Relaxed structures: Pnma Co2Si(001) on P42/nmc ZrO2(101)

4 cells of Co2Si(001) on 3 of ZrO2(101), with [010] along [010]; the film is strained by −1.1% and −1.7% in the plane and +1.3% along its normal. The learned potential PET-MAD placed the film on the substrate, for up to three pairs of terminations. DFT then relaxed up to 6 Å on each side of the interface, with the rest of the substrate held and the rest of the film rigid, and the same atoms of each slab alone.

The interface (64 Co, 84 O, 32 Si and 42 Zr atoms), relaxed in r2SCAN+rVV10:
222
Lattice="3.5958 0 0 0 18.9695 0 0 0 48" pbc="T T F"
O 1.778 5.756 7.024
O 1.778 12.079 7.024
O 1.778 18.402 7.024
O 0.002 2.259 7.239
O 0.002 8.582 7.239
O 0.002 14.905 7.239
Zr 1.793 1.315 7.853
Zr 1.793 7.638 7.853
Zr 1.793 13.961 7.853
Zr 0.019 4.576 7.97
Zr 0.019 10.899 7.97
Zr 0.019 17.222 7.97
O 1.805 3.701 8.542
O 1.805 10.024 8.542
O 1.805 16.347 8.542
O 3.587 0.112 8.801
O 3.587 6.436 8.801
O 3.587 12.759 8.801
O 1.793 1.536 9.938
O 1.793 7.86 9.938
O 1.793 14.183 9.938
O 0.005 4.298 10.206
O 0.005 10.621 10.206
O 0.005 16.944 10.206
Zr 1.799 3.415 10.798
Zr 1.799 9.738 10.798
Zr 1.799 16.061 10.798
Zr 0.002 0.289 10.852
Zr 0.002 6.612 10.852
Zr 0.002 12.935 10.852
O 1.799 5.743 11.425
O 1.799 12.066 11.425
O 1.799 18.39 11.425
O 3.595 2.171 11.704
O 3.595 8.495 11.704
O 3.595 14.818 11.704
O 1.798 3.611 12.888
O 1.798 9.934 12.888
O 1.798 16.257 12.888
O 0 0.022 13.182
O 0 6.346 13.182
O 0 12.669 13.182
Zr 0 2.328 13.774
Zr 1.798 5.489 13.774
Zr 0 8.651 13.774
Zr 1.798 11.812 13.774
Zr 0 14.974 13.774
Zr 1.798 18.136 13.774
O 1.798 1.471 14.366
O 1.798 7.795 14.366
O 1.798 14.118 14.366
O 0 4.206 14.661
O 0 10.53 14.661
O 0 16.853 14.661
O 1.798 5.655 15.845
O 1.798 11.979 15.845
O 1.798 18.302 15.845
O 0 2.067 16.14
O 0 8.39 16.14
O 0 14.714 16.14
Zr 1.798 1.211 16.732
Zr 0 4.372 16.732
Zr 1.798 7.534 16.732
Zr 0 10.696 16.732
Zr 1.798 13.857 16.732
Zr 0 17.019 16.732
O 1.798 3.516 17.324
O 1.798 9.839 17.324
O 1.798 16.163 17.324
O 0 6.251 17.619
O 0 12.575 17.619
O 0 18.898 17.619
O 1.798 1.377 18.803
O 1.798 7.7 18.803
O 1.798 14.023 18.803
O 0 4.112 19.098
O 0 10.435 19.098
O 0 16.759 19.098
Zr 0 0.094 19.69
Zr 1.798 3.256 19.69
Zr 0 6.417 19.69
Zr 1.798 9.579 19.69
Zr 0 12.741 19.69
Zr 1.798 15.902 19.69
O 1.798 5.561 20.282
O 1.798 11.884 20.282
O 1.798 18.207 20.282
O 0 1.973 20.577
O 0 8.296 20.577
O 0 14.619 20.577
O 1.817 3.426 21.748
O 1.753 9.766 21.76
O 1.771 16.072 21.768
O 3.585 18.725 22.045
O 0.031 6.177 22.077
O 0 12.497 22.052
Zr 1.831 5.262 22.611
Zr 0.059 8.488 22.634
Zr 0.037 14.775 22.628
Zr 3.589 2.078 22.654
Zr 1.8 11.667 22.668
Zr 1.786 17.962 22.693
O 1.792 1.211 23.095
O 1.834 13.935 23.24
O 1.855 7.671 23.295
O 0.026 3.979 23.52
O 3.502 10.37 23.52
O 3.539 16.617 23.59
O 1.881 5.518 24.664
O 1.593 11.876 24.752
O 1.682 18.128 24.808
O 3.584 1.563 24.922
O 0.108 8.274 25.014
O 0.06 14.403 25.022
Zr 1.897 7.346 25.549
Zr 0.01 4.226 25.566
Zr 0.203 10.438 25.568
Zr 0.104 16.816 25.61
Zr 1.885 13.739 25.687
Zr 1.819 1.09 25.761
O 1.775 3.237 25.796
O 1.927 9.652 26.209
O 1.89 15.865 26.179
O 0.146 6.12 26.387
O 3.158 12.176 26.792
O 3.29 18.559 26.82
Co 2.726 10.528 28.007
Co 2.875 15.436 27.958
Co 2.899 5.94 28.071
Co 2.995 1.108 28.156
Si 2.943 12.969 28.336
Si 2.968 3.384 28.418
Si 3.001 17.672 28.389
Si 2.904 8.19 28.501
Co 1.107 14.084 29.066
Co 1.178 4.616 29.202
Co 1.216 18.875 29.243
Co 1.096 9.343 29.254
Co 1.128 16.507 29.432
Co 1.21 2.265 29.509
Co 1.128 7.003 29.523
Co 1.053 11.729 29.504
Si 2.88 10.594 30.336
Si 2.922 15.344 30.28
Si 2.982 1.152 30.441
Si 2.938 5.855 30.373
Co 2.972 3.579 30.715
Co 2.917 8.312 30.748
Co 2.872 13.066 30.652
Co 2.935 17.8 30.702
Co 1.115 14.705 31.526
Co 1.164 0.442 31.614
Co 1.14 5.2 31.591
Co 1.096 9.957 31.601
Si 1.158 2.927 31.872
Si 1.121 7.67 31.889
Si 1.095 12.438 31.855
Si 1.134 17.137 31.852
Co 2.949 1.813 32.697
Co 2.926 6.547 32.694
Co 2.901 11.303 32.668
Co 2.926 16.031 32.666
Co 2.927 4.181 33.114
Co 2.922 8.93 33.118
Co 2.924 13.672 33.083
Co 2.931 18.404 33.108
Si 1.129 0.578 33.907
Si 1.129 5.32 33.907
Si 1.129 10.062 33.907
Si 1.129 14.805 33.907
Co 1.128 2.842 34.204
Co 1.128 7.585 34.204
Co 1.128 12.327 34.204
Co 1.128 17.07 34.204
Co 2.926 1.202 35.116
Co 2.926 5.944 35.116
Co 2.926 10.687 35.116
Co 2.926 15.429 35.116
Si 2.926 3.465 35.41
Si 2.926 8.207 35.41
Si 2.926 12.95 35.41
Si 2.926 17.692 35.41
Co 1.128 4.587 36.195
Co 1.128 9.329 36.195
Co 1.128 14.072 36.195
Co 1.128 18.814 36.195
Co 1.127 2.213 36.609
Co 1.127 6.956 36.609
Co 1.127 11.698 36.609
Co 1.127 16.44 36.609
Si 2.926 1.119 37.434
Si 2.926 5.861 37.434
Si 2.926 10.604 37.434
Si 2.926 15.346 37.434
Co 2.925 3.591 37.727
Co 2.925 8.333 37.727
Co 2.925 13.075 37.727
Co 2.925 17.818 37.727
Co 1.127 0.468 38.581
Co 1.127 5.21 38.581
Co 1.127 9.953 38.581
Co 1.127 14.695 38.581
Si 1.128 2.899 38.856
Si 1.128 7.641 38.856
Si 1.128 12.383 38.856
Si 1.128 17.126 38.856
Co 2.924 1.799 39.773
Co 2.924 6.542 39.773
Co 2.924 11.284 39.773
Co 2.924 16.026 39.773
Co 2.926 4.193 40.111
Co 2.926 8.935 40.111
Co 2.926 13.678 40.111
Co 2.926 18.42 40.111
Si 1.127 0.678 40.906
Si 1.127 5.421 40.906
Si 1.127 10.163 40.906
Si 1.127 14.905 40.906
Co 1.129 2.986 41.069
Co 1.129 7.729 41.069
Co 1.129 12.471 41.069
Co 1.129 17.213 41.069

The strained slab of Pnma Co2Si(001) alone (64 Co and 32 Si atoms), relaxed in r2SCAN+rVV10:
96
Lattice="3.5958 0 0 0 18.9695 0 0 0 25.92" pbc="T T F"
Co 2.861 1.192 6.493
Co 2.861 5.934 6.493
Co 2.861 10.676 6.493
Co 2.861 15.419 6.493
Si 2.861 3.503 6.66
Si 2.861 8.245 6.66
Si 2.861 12.988 6.66
Si 2.861 17.73 6.66
Co 1.063 4.682 7.491
Co 1.063 9.424 7.491
Co 1.063 14.166 7.491
Co 1.063 18.909 7.491
Co 1.063 2.349 7.776
Co 1.063 7.092 7.776
Co 1.063 11.834 7.776
Co 1.063 16.576 7.776
Si 2.861 1.214 8.712
Si 2.861 5.956 8.712
Si 2.861 10.698 8.712
Si 2.861 15.441 8.712
Co 2.861 3.65 9.001
Co 2.861 8.392 9.001
Co 2.861 13.134 9.001
Co 2.861 17.877 9.001
Co 1.063 0.515 9.887
Co 1.063 5.258 9.887
Co 1.063 10 9.887
Co 1.063 14.742 9.887
Si 1.063 2.987 10.158
Si 1.063 7.729 10.158
Si 1.064 12.471 10.158
Si 1.064 17.214 10.158
Co 2.861 1.877 10.99
Co 2.861 6.62 10.99
Co 2.861 11.362 10.99
Co 2.861 16.104 10.99
Co 2.862 4.245 11.408
Co 2.862 8.987 11.408
Co 2.861 13.729 11.408
Co 2.861 18.472 11.408
Si 1.064 0.643 12.208
Si 1.064 5.386 12.208
Si 1.064 10.128 12.208
Si 1.064 14.87 12.208
Co 1.063 2.908 12.505
Co 1.063 7.65 12.505
Co 1.063 12.393 12.505
Co 1.063 17.135 12.505
Co 2.861 1.267 13.417
Co 2.861 6.01 13.417
Co 2.861 10.752 13.417
Co 2.861 15.494 13.417
Si 2.861 3.531 13.711
Si 2.861 8.273 13.711
Si 2.861 13.015 13.711
Si 2.861 17.758 13.711
Co 1.063 4.652 14.496
Co 1.063 9.395 14.496
Co 1.063 14.137 14.496
Co 1.063 18.88 14.496
Co 1.062 2.279 14.91
Co 1.062 7.021 14.91
Co 1.062 11.764 14.91
Co 1.062 16.506 14.91
Si 2.861 1.185 15.735
Si 2.861 5.927 15.735
Si 2.861 10.669 15.735
Si 2.861 15.412 15.735
Co 2.86 3.656 16.028
Co 2.86 8.399 16.028
Co 2.86 13.141 16.028
Co 2.86 17.883 16.028
Co 1.062 0.533 16.882
Co 1.062 5.276 16.882
Co 1.062 10.018 16.882
Co 1.062 14.761 16.882
Si 1.063 2.964 17.157
Si 1.063 7.707 17.157
Si 1.063 12.449 17.157
Si 1.063 17.191 17.157
Co 2.86 1.865 18.073
Co 2.86 6.607 18.073
Co 2.86 11.35 18.073
Co 2.86 16.092 18.073
Co 2.861 4.258 18.412
Co 2.861 9.001 18.412
Co 2.861 13.743 18.412
Co 2.861 18.486 18.412
Si 1.062 0.744 19.207
Si 1.062 5.486 19.207
Si 1.062 10.229 19.207
Si 1.062 14.971 19.207
Co 1.064 3.052 19.369
Co 1.064 7.794 19.369
Co 1.064 12.537 19.369
Co 1.064 17.279 19.369
